Relaxed structures: P4/mmm TiAl(001) on Fm-3m Cu(100)

4 cells of TiAl(001) on 5 of Cu(100), with [010] along [01-3]; the film is strained by +0.6% and +0.6% in the plane and −0.5% along its normal. The learned potential PET-MAD placed the film on the substrate, for up to three pairs of terminations. DFT then relaxed up to 6 Å on each side of the interface, with the rest of the substrate held and the rest of the film rigid, and the same atoms of each slab alone.

The interface (12 Al, 35 Cu and 12 Ti atoms), relaxed in r2SCAN+rVV10:
59
Lattice="2.5239 5.0479 0 -5.0479 2.5239 0 0 0 35.84" pbc="T T F"
Cu -2.524 2.523 6.616
Cu 0 2.523 6.616
Cu -2.524 5.047 6.616
Cu 0 5.047 6.616
Cu -2.524 7.57 6.616
Cu -1.263 1.261 8.334
Cu -3.787 3.784 8.334
Cu -1.263 3.784 8.334
Cu 1.261 3.784 8.334
Cu -1.263 6.308 8.334
Cu 0.001 0.001 10.111
Cu -2.523 2.525 10.111
Cu 0.001 2.525 10.111
Cu -2.523 5.049 10.111
Cu 0.001 5.049 10.111
Cu -1.262 1.262 11.865
Cu -3.786 3.786 11.865
Cu -1.262 3.786 11.865
Cu 1.262 3.786 11.865
Cu -1.262 6.31 11.865
Cu 0 2.524 13.62
Cu -2.527 2.527 13.653
Cu -2.52 5.044 13.653
Cu 2.52 5.044 13.653
Cu 0.004 5.051 13.653
Cu -1.245 1.292 15.415
Cu -3.817 3.803 15.415
Cu -1.231 3.768 15.415
Cu 1.244 3.755 15.415
Cu -1.262 6.309 15.422
Cu -2.585 2.584 17.167
Cu -2.463 4.987 17.166
Cu 2.463 4.986 17.166
Cu 0.06 5.108 17.167
Cu 0 2.523 17.378
Ti -1.804 1.713 19.367
Ti -4.241 3.243 19.367
Ti -0.81 4.323 19.367
Ti -3.247 5.854 19.366
Al -0.001 2.521 21.347
Al -1.264 6.307 21.311
Al -2.525 3.783 21.35
Al 1.261 5.045 21.35
Ti -1.896 1.885 23.344
Ti -4.413 3.151 23.344
Ti -0.638 4.416 23.344
Ti -3.155 5.682 23.344
Al -0.002 2.521 25.364
Al -2.526 3.783 25.364
Al 1.26 5.045 25.364
Al -1.264 6.307 25.364
Ti -1.894 1.89 27.386
Ti -4.418 3.152 27.386
Ti -0.632 4.414 27.386
Ti -3.156 5.676 27.386
Al -0.003 2.523 29.285
Al -2.527 3.785 29.285
Al 1.259 5.047 29.285
Al -1.265 6.309 29.285

The strained slab of P4/mmm TiAl(001) alone (12 Al and 12 Ti atoms), relaxed in r2SCAN+rVV10:
24
Lattice="2.5239 5.0479 0 -5.0479 2.5239 0 0 0 23.04" pbc="T T F"
Ti -1.894 1.886 6.551
Ti -4.418 3.148 6.551
Ti -0.632 4.41 6.551
Ti -3.157 5.673 6.551
Al -0.001 2.517 8.469
Al -2.525 3.779 8.469
Al 1.261 5.041 8.469
Al -1.263 6.303 8.469
Ti -1.894 1.886 10.503
Ti -4.418 3.148 10.503
Ti -0.632 4.41 10.502
Ti -3.156 5.672 10.503
Al -0.001 2.517 12.512
Al -2.525 3.779 12.512
Al 1.261 5.041 12.512
Al -1.263 6.303 12.512
Ti -1.894 1.886 14.533
Ti -4.418 3.148 14.533
Ti -0.632 4.41 14.533
Ti -3.156 5.672 14.533
Al -0.002 2.519 16.433
Al -2.526 3.781 16.433
Al 1.26 5.043 16.433
Al -1.264 6.305 16.433

The interface (12 Al, 35 Cu and 12 Ti atoms), relaxed in r2SCAN+rVV10:
59
Lattice="2.5239 5.0479 0 -5.0479 2.5239 0 0 0 35.84" pbc="T T F"
Cu -2.524 2.523 6.642
Cu 0 2.523 6.642
Cu -2.524 5.047 6.642
Cu 0 5.047 6.642
Cu -2.524 7.57 6.642
Cu -1.263 1.261 8.36
Cu -3.787 3.784 8.36
Cu -1.263 3.784 8.36
Cu 1.261 3.784 8.36
Cu -1.263 6.308 8.36
Cu 0.001 0.001 10.138
Cu -2.523 2.525 10.138
Cu 0.001 2.525 10.138
Cu -2.523 5.049 10.138
Cu 0.001 5.049 10.138
Cu -1.262 1.262 11.892
Cu -3.786 3.786 11.892
Cu -1.262 3.786 11.892
Cu 1.262 3.786 11.892
Cu -1.262 6.31 11.892
Cu -5.035 2.527 13.673
Cu -2.537 2.521 13.674
Cu -0.004 2.538 13.674
Cu -2.525 5.049 13.657
Cu 0.003 5.035 13.673
Cu -1.262 1.261 15.4
Cu -3.777 3.824 15.449
Cu -1.3 3.798 15.449
Cu 1.298 3.778 15.451
Cu -1.273 6.274 15.451
Cu -2.566 2.468 17.177
Cu -5.001 2.582 17.184
Cu -0.06 2.57 17.176
Cu 0.055 5.004 17.184
Cu -2.531 5.051 17.484
Al 0.689 1.736 19.294
Al -1.735 3.243 19.29
Al 1.705 4.357 19.291
Al -0.721 5.868 19.286
Ti -1.279 1.277 21.274
Ti -3.803 2.538 21.305
Ti -0.015 3.8 21.305
Ti -2.539 5.061 21.253
Al 0.615 1.907 23.309
Al -1.909 3.17 23.309
Al 1.876 4.431 23.309
Al -0.647 5.694 23.309
Ti -1.278 1.276 25.304
Ti -3.802 2.538 25.304
Ti -0.016 3.8 25.304
Ti -2.54 5.062 25.304
Al 0.614 1.91 27.31
Al -1.91 3.172 27.31
Al 1.875 4.434 27.31
Al -0.648 5.696 27.31
Ti -1.282 1.275 29.214
Ti -3.806 2.537 29.214
Ti -0.02 3.799 29.214
Ti -2.544 5.061 29.214

The strained slab of P4/mmm TiAl(001) alone (12 Al and 12 Ti atoms), relaxed in r2SCAN+rVV10:
24
Lattice="2.5239 5.0479 0 -5.0479 2.5239 0 0 0 23.04" pbc="T T F"
Al 0.613 1.91 6.564
Al -1.911 3.172 6.564
Al 1.875 4.434 6.564
Al -0.649 5.696 6.564
Ti -1.28 1.279 8.437
Ti -3.804 2.541 8.437
Ti -0.018 3.803 8.437
Ti -2.542 5.065 8.437
Al 0.613 1.91 10.504
Al -1.911 3.172 10.504
Al 1.875 4.434 10.504
Al -0.649 5.696 10.504
Ti -1.28 1.279 12.52
Ti -3.804 2.541 12.52
Ti -0.018 3.803 12.52
Ti -2.542 5.065 12.52
Al 0.612 1.913 14.526
Al -1.912 3.175 14.526
Al 1.874 4.437 14.526
Al -0.65 5.699 14.526
Ti -1.284 1.278 16.43
Ti -3.807 2.54 16.43
Ti -0.021 3.802 16.43
Ti -2.545 5.064 16.43
